Relaxed surfaces of Ag2HgSiTe4 (I-42m)

Miller indices refer to the conventional cell with roughly a = 6.4 Å, c = 12.7 Å. A slab's termination, or an adsorbate's site, needn't be the most stable one. Unless it was free, the lattice is the bulk crystal's, which may come from another functional.

A (001) slab (6 Ag, 3 Hg, 3 Si and 12 Te atoms), relaxed in r2SCAN+rVV10:
24
Lattice="6.1797 0 0 0 6.1797 0 0 0 33.1892" pbc="T T F"
Ag 0 3.09 8.288
Te 1.999 1.469 8.557
Te 4.181 4.71 8.557
Hg 0 0 10.051
Si 3.09 3.09 10.193
Te 4.58 1.733 11.723
Te 1.599 4.447 11.723
Ag 3.09 0 13.224
Ag 0 3.09 13.524
Te 1.452 1.362 15.031
Te 4.728 4.818 15.031
Si 0 0 16.595
Hg 3.09 3.09 16.595
Te 4.728 1.362 18.158
Te 1.452 4.818 18.158
Ag 0 3.09 19.665
Ag 3.09 0 19.965
Te 1.599 1.733 21.466
Te 4.58 4.447 21.466
Si 3.09 3.09 22.996
Hg 0 0 23.138
Te 4.181 1.469 24.632
Te 1.999 4.71 24.632
Ag 0 3.09 24.902

A (101) slab (12 Ag, 6 Hg, 6 Si and 24 Te atoms), relaxed in r2SCAN+rVV10 with the first 22 atoms held:
48
Lattice="7.6368 0 0 -2.6361 11.3026 0 0 0 31.026" pbc="T T F"
Te 1.244 4.367 11.904
Te 3.745 10.018 11.904
Hg 5.136 1.106 12.742
Hg 0 6.758 12.742
Te 2.53 0.419 13.58
Te 5.031 6.07 13.58
Ag 1.318 2.796 14.127
Ag 3.818 8.447 14.127
Te 6.381 2.396 14.922
Te 1.244 8.047 14.922
Si 5.136 4.485 15.513
Si 0 10.136 15.513
Te 2.753 4.001 16.104
Te 5.254 9.652 16.104
Ag 6.455 0.523 16.898
Ag 1.318 6.174 16.898
Te -1.256 5.473 17.446
Te 1.244 11.124 17.446
Hg 2.636 2.212 18.284
Hg 5.136 7.864 18.284
Te 0.03 1.525 19.122
Te 2.53 7.177 19.122
Te 2.255 10.164 7.741
Te -0.093 4.793 7.754
Hg 7.146 0.136 8.342
Ag 4.316 1.212 8.885
Te 3.549 6.816 9.03
Ag -1.399 6.748 9.089
Te 1.541 1.517 9.32
Si 0.035 3.571 9.827
Si 2.497 8.844 9.977
Te 0.039 8.551 10.54
Te 5.304 2.965 10.608
Ag 3.794 5.249 11.231
Ag -1.343 10.842 11.247
Ag -0.893 4.058 19.82
Ag 1.417 9.608 19.79
Te 4.027 3.541 20.375
Te -1.258 9.179 20.443
Si 2.6 5.526 21.06
Si 0.168 0.015 21.175
Te 2.633 11.164 21.718
Ag -1.393 6.893 21.868
Te 0.411 4.906 22.043
Ag 3.05 1.797 22.099
Hg 3.127 8.731 22.636
Te 3.894 6.255 23.16
Te 1.079 0.632 23.364

A (102) slab (10 Ag, 5 Hg, 5 Si and 20 Te atoms), relaxed in r2SCAN+rVV10:
40
Lattice="6.1797 0 0 0 17.5972 0 0 0 23.4621" pbc="T T F"
Te 4.649 9.072 6.535
Te 4.378 0.104 6.731
Te 4.837 13.748 7.286
Te 4.78 4.528 7.38
Hg 3.37 7.049 7.793
Ag 3.844 11.266 7.877
Ag 3.344 2.305 7.964
Si 3.724 15.801 8.118
Ag 5.686 9.086 9.04
Ag 5.486 0.04 9.246
Te 1.639 15.789 9.444
Te 1.129 2.257 9.498
Si 6.081 4.491 9.501
Te 1.137 6.716 9.487
Te 1.743 10.891 9.599
Hg 0.166 13.17 9.639
Te 4.575 4.65 11.585
Ag 2.852 6.871 11.581
Te 4.549 9.018 11.59
Hg 2.945 2.288 11.731
Si 3.098 11.087 11.731
Te 4.549 13.156 11.872
Ag 2.852 15.302 11.881
Te 4.575 17.524 11.877
Hg 0.166 9.003 13.823
Te 1.743 11.283 13.863
Si 6.081 0.085 13.962
Te 1.129 2.319 13.964
Te 1.639 6.385 14.018
Te 1.137 15.457 13.975
Ag 5.486 4.536 14.216
Ag 5.686 13.087 14.422
Si 3.724 6.372 15.344
Ag 3.344 2.272 15.498
Ag 3.844 10.907 15.585
Hg 3.37 15.125 15.669
Te 4.78 0.049 16.082
Te 4.837 8.425 16.176
Te 4.378 4.472 16.731
Te 4.649 13.101 16.927

A (103) slab (8 Ag, 4 Hg, 4 Si and 16 Te atoms), relaxed in r2SCAN+rVV10 with the first 12 atoms held:
32
Lattice="6.1797 0 0 -3.0899 11.1871 0 0 0 27.8433" pbc="T T F"
Te 1.407 5.522 11.599
Ag 0 7.82 11.994
Te 1.683 9.889 12.544
Hg 3.09 0.946 12.859
Te 4.773 3.19 13.174
Ag 3.09 5.26 13.724
Te -1.683 7.558 14.119
Si 3.09 9.573 14.589
Te 1.407 0.401 15.058
Ag 0 2.699 15.454
Te 1.683 4.769 16.004
Hg 0 7.013 16.319
Te 1.63 6.934 7.298
Te 1.334 10.997 7.507
Si 0.65 8.844 8.431
Te 5.067 3.919 8.869
Ag 3.446 1.753 9.14
Hg 3.185 5.886 9.371
Te -1.42 8.55 9.745
Ag 2.558 10.422 9.897
Te 1.272 1.343 10.656
Si 0 3.499 11.083
Te 1.518 9.424 16.571
Te 4.43 2.366 17.547
Ag 2.594 0.137 17.569
Si 3.149 4.505 18.086
Ag 3.451 9.546 18.39
Te 4.297 6.747 18.487
Hg 0.386 1.809 19.261
Ag 0.12 5.616 19.693
Te -1.289 10.855 20.159
Te 2.07 4.016 20.303

A (103) slab (16 Ag, 8 Hg, 8 Si and 32 Te atoms), relaxed in r2SCAN+rVV10 with the first 26 atoms held:
64
Lattice="6.1797 0 0 0 22.3742 0 0 0 28.2388" pbc="T T F"
Ag 0 2.699 11.525
Ag 3.09 13.886 11.525
Te 1.683 4.769 12.074
Te 4.773 15.956 12.074
Hg 0 7.013 12.39
Hg 3.09 18.2 12.39
Te 1.683 9.256 12.705
Te 4.773 20.444 12.705
Ag 3.09 0.139 13.254
Ag 0 11.326 13.254
Te 4.497 2.437 13.65
Te 1.407 13.624 13.65
Si 3.09 4.452 14.119
Si 0 15.64 14.119
Te 4.497 6.468 14.589
Te 1.407 17.655 14.589
Ag 3.09 8.766 14.984
Ag 0 19.953 14.984
Te 4.773 10.836 15.534
Te 1.683 22.023 15.534
Hg 0 1.892 15.849
Hg 3.09 13.079 15.849
Te 1.683 4.136 16.164
Te 4.773 15.323 16.164
Ag 0 6.206 16.714
Ag 3.09 17.393 16.714
Te 1.4 5.659 7.139
Te 3.752 16.116 7.691
Si 1.13 3.443 8.294
Te 2.073 9.867 8.432
Te 5.016 21.094 8.417
Ag 0.375 7.72 8.587
Ag 3.675 18.722 8.553
Hg 1.622 12.446 9.041
Te 4.836 3.498 9.177
Hg 3.692 0.988 9.409
Te 1.729 15.116 9.35
Ag 2.67 5.348 9.546
Ag 5.619 16.842 9.532
Te 1.388 18.724 10.148
Te 4.433 7.442 10.201
Si 0.021 20.765 10.615
Si 3.219 9.622 10.691
Te 4.654 11.657 10.946
Te 1.439 0.436 11.084
Te 4.529 19.656 17.155
Te 1.564 8.435 17.293
Si 0.129 10.47 17.547
Si 3.111 21.701 17.624
Te 1.343 12.65 18.038
Te 4.478 1.368 18.091
Ag 2.529 3.25 18.707
Ag 5.76 14.744 18.692
Hg 0.602 19.104 18.83
Te 4.818 4.976 18.888
Te 1.747 16.594 19.061
Hg 4.712 7.646 19.198
Ag 0.586 1.37 19.686
Ag 3.465 12.372 19.652
Te 5.163 10.225 19.807
Te 1.926 21.373 19.822
Si 4.22 16.649 19.945
Te 0.662 3.976 20.548
Te 4.489 14.433 21.099

A (001) slab (8 Ag, 4 Hg, 4 Si and 16 Te atoms), relaxed in r2SCAN+rVV10 with the first 10 atoms held:
32
Lattice="6.1797 0 0 0 6.1797 0 0 0 39.4523" pbc="T T F"
Si 0 0 16.595
Hg 3.09 3.09 16.595
Te 4.773 1.407 18.112
Te 1.407 4.773 18.112
Ag 3.09 0 19.726
Ag 0 3.09 19.726
Te 1.683 1.683 21.34
Te 4.497 4.497 21.34
Hg 0 0 22.858
Si 3.09 3.09 22.858
Ag 0 3.09 8.294
Te 1.999 1.469 8.575
Te 4.181 4.711 8.575
Hg 0 0 10.068
Si 3.09 3.09 10.208
Te 4.595 1.748 11.736
Te 1.585 4.432 11.736
Ag 3.09 0 13.189
Ag 0 3.09 13.574
Te 1.471 1.342 15.03
Te 4.709 4.838 15.03
Te 4.56 1.748 24.422
Te 1.619 4.432 24.422
Ag 3.09 0 25.878
Ag 0 3.09 26.263
Te 1.505 1.342 27.716
Te 4.675 4.838 27.716
Si 0 0 29.245
Hg 3.09 3.09 29.384
Te 5.089 1.621 30.878
Te 1.091 4.558 30.878
Ag 3.09 0 31.158
